Relaxed surfaces of GaSeSi2 (P-3m1)

Miller indices refer to the conventional cell with roughly a = 3.8 Å, c = 28.4 Å. A slab's termination, or an adsorbate's site, needn't be the most stable one. Unless it was free, the lattice is the bulk crystal's, which may come from another functional.

A (0001) slab (4 Ga, 4 Se and 8 Si atoms), relaxed in r2SCAN+rVV10 with the first 9 atoms held:
16
Lattice="3.8137 0 0 -1.9069 3.3028 0 0 0 39.1288" pbc="T T F"
Se 0 2.202 11.651
Se 0 0 14.898
Ga 1.907 1.101 16.021
Si 1.907 1.101 18.411
Si 0 2.202 19.202
Si 0 2.202 21.556
Si 0 0 22.352
Si 0 0 24.705
Si 1.907 1.101 25.5
Se 1.907 1.101 6.97
Ga 0 0 8.098
Ga 0 0 10.523
Si 1.907 1.101 27.854
Si 0 2.202 28.645
Ga 0 2.202 31.036
Se 0 0 32.159

A (10-11) slab (16 Ga, 16 Se and 32 Si atoms), relaxed in r2SCAN+rVV10:
64
Lattice="3.8137 0 0 1.9069 28.6265 0 0 0 26.7914" pbc="T T F"
Si 1.907 10.163 7.049
Se 1.907 25.853 6.954
Si 3.814 13.794 7.468
Si 1.907 12.467 7.65
Se 3.814 22.311 7.703
Ga 3.814 26.581 8.109
Si 3.814 9.415 8.213
Ga 3.814 7.061 8.436
Ga 1.907 0.279 8.922
Ga 1.907 21.538 8.852
Se 1.907 5.614 9.009
Si 1.907 19.114 9.104
Si 3.814 15.48 9.178
Si 3.814 17.85 9.282
Se 3.814 1.626 9.76
Si 1.907 12.576 10.012
Si 1.907 14.861 10.374
Se 3.814 25.602 10.455
Si 3.814 9.324 10.645
Si 3.814 11.641 10.96
Se 1.907 22.366 11.215
Ga 1.907 6.11 11.51
Si 3.814 18.641 11.64
Ga 1.907 26.586 11.629
Si 1.907 8.465 11.714
Ga 3.814 0.371 11.958
Ga 3.814 21.056 11.997
Se 3.814 4.859 12.395
Si 1.907 15.469 12.596
Si 1.907 17.792 12.766
Se 1.907 1.465 13.066
Si 3.814 12.193 13.233
Si 3.814 14.528 13.558
Se 1.907 25.256 13.725
Si 1.907 8.929 14.026
Si 1.907 11.252 14.195
Se 3.814 21.863 14.397
Ga 3.814 5.665 14.794
Ga 3.814 26.35 14.833
Si 1.907 18.256 15.077
Ga 1.907 0.135 15.162
Si 3.814 8.08 15.152
Ga 1.907 20.611 15.282
Se 1.907 4.355 15.577
Si 3.814 15.08 15.832
Si 3.814 17.397 16.147
Se 3.814 1.119 16.336
Si 1.907 11.86 16.418
Si 1.907 14.146 16.779
Se 3.814 25.095 17.031
Si 3.814 8.871 17.509
Si 3.814 11.241 17.614
Si 1.907 7.608 17.687
Se 1.907 21.107 17.783
Ga 1.907 5.183 17.939
Ga 1.907 26.442 17.869
Ga 3.814 19.661 18.355
Si 3.814 17.306 18.579
Ga 3.814 0.14 18.682
Se 3.814 4.41 19.089
Si 1.907 14.255 19.141
Si 3.814 12.927 19.324
Si 1.907 16.559 19.743
Se 1.907 0.868 19.838

A (10-10) slab (16 Ga, 16 Se and 32 Si atoms), relaxed in r2SCAN+rVV10:
64
Lattice="3.8137 0 0 0 28.4354 0 0 0 27.1511" pbc="T T F"
Se 0 22.516 6.831
Si 0 14.396 6.98
Si 1.907 13.232 7.567
Ga 0 28.184 7.566
Se 1.907 1.363 7.943
Ga 1.907 21.77 8.004
Si 1.907 19.401 8.487
Si 1.907 11.159 8.564
Si 0 15.824 8.913
Si 0 18.205 8.887
Si 0 9.931 9.114
Se 0 26.219 9.252
Ga 0 7.61 9.462
Se 1.907 6.256 10.117
Si 1.907 15.232 10.134
Si 1.907 12.878 10.312
Se 1.907 22.884 10.294
Ga 1.907 1.048 10.381
Ga 1.907 27.09 10.536
Si 0 19.216 11.1
Ga 0 21.655 11.183
Se 0 2.352 11.258
Si 0 9.97 11.519
Si 0 12.292 11.532
Si 1.907 16.102 12.321
Si 1.907 18.446 12.269
Ga 1.907 6.879 12.674
Si 1.907 9.24 12.652
Se 1.907 25.964 12.695
Si 0 15.369 13.444
Ga 0 1.235 13.473
Se 0 22.73 13.536
Se 0 5.706 13.615
Si 0 13.066 13.707
Ga 0 27.2 13.678
Se 1.907 2.472 14.457
Si 1.907 19.196 14.499
Ga 1.907 21.556 14.477
Si 1.907 12.333 14.83
Si 1.907 9.989 14.882
Si 0 16.144 15.619
Si 0 18.465 15.632
Se 0 26.083 15.893
Ga 0 6.78 15.968
Si 0 9.219 16.051
Ga 1.907 1.345 16.615
Si 1.907 15.558 16.839
Ga 1.907 27.387 16.771
Se 1.907 5.551 16.857
Si 1.907 13.203 17.017
Se 1.907 22.18 17.035
Ga 0 20.825 17.689
Se 0 2.216 17.899
Si 0 18.504 18.037
Si 0 12.611 18.238
Si 0 10.231 18.264
Si 1.907 17.276 18.588
Si 1.907 9.035 18.664
Ga 1.907 6.665 19.148
Se 1.907 27.073 19.208
Ga 0 0.251 19.585
Si 1.907 15.203 19.584
Si 0 14.039 20.171
Se 0 5.92 20.32

A (10-10) slab (16 Ga, 16 Se and 32 Si atoms), relaxed in r2SCAN+rVV10:
64
Lattice="3.8137 0 0 0 28.4354 0 0 0 27.1511" pbc="T T F"
Se 0 22.422 6.769
Si 0 14.327 7.011
Ga 0 28.299 7.545
Si 1.907 13.16 7.636
Se 1.907 1.476 7.972
Ga 1.907 21.73 7.973
Si 1.907 19.367 8.504
Si 1.907 11.07 8.583
Si 0 15.782 8.925
Si 0 18.156 8.859
Si 0 9.856 9.152
Se 0 26.305 9.206
Ga 0 7.523 9.494
Se 1.907 6.181 10.183
Si 1.907 15.212 10.157
Se 1.907 22.884 10.231
Si 1.907 12.848 10.305
Ga 1.907 1.112 10.398
Ga 1.907 27.152 10.506
Si 0 19.214 11.061
Ga 0 21.658 11.134
Se 0 2.395 11.307
Si 0 9.944 11.549
Si 0 12.266 11.524
Si 1.907 18.454 12.245
Si 1.907 16.108 12.329
Se 1.907 25.981 12.644
Ga 1.907 6.853 12.72
Si 1.907 9.214 12.678
Ga 0 1.236 13.499
Si 0 15.372 13.455
Se 0 22.743 13.471
Se 0 5.692 13.681
Si 0 13.063 13.696
Ga 0 27.199 13.652
Ga 1.907 21.583 14.431
Se 1.907 2.455 14.507
Si 1.907 19.221 14.473
Si 1.907 12.328 14.822
Si 1.907 9.981 14.906
Si 0 16.169 15.628
Si 0 18.492 15.603
Se 0 26.04 15.845
Ga 0 6.777 16.018
Si 0 9.221 16.09
Ga 1.907 1.284 16.645
Si 1.907 15.587 16.847
Ga 1.907 27.323 16.754
Se 1.907 5.552 16.92
Si 1.907 13.223 16.994
Se 1.907 22.254 16.968
Ga 0 20.913 17.657
Se 0 2.13 17.945
Si 0 18.579 17.999
Si 0 12.653 18.227
Si 0 10.28 18.292
Si 1.907 9.069 18.647
Si 1.907 17.366 18.568
Ga 1.907 6.705 19.178
Se 1.907 26.959 19.18
Si 1.907 15.275 19.515
Ga 0 0.136 19.606
Si 0 14.109 20.14
Se 0 6.013 20.382
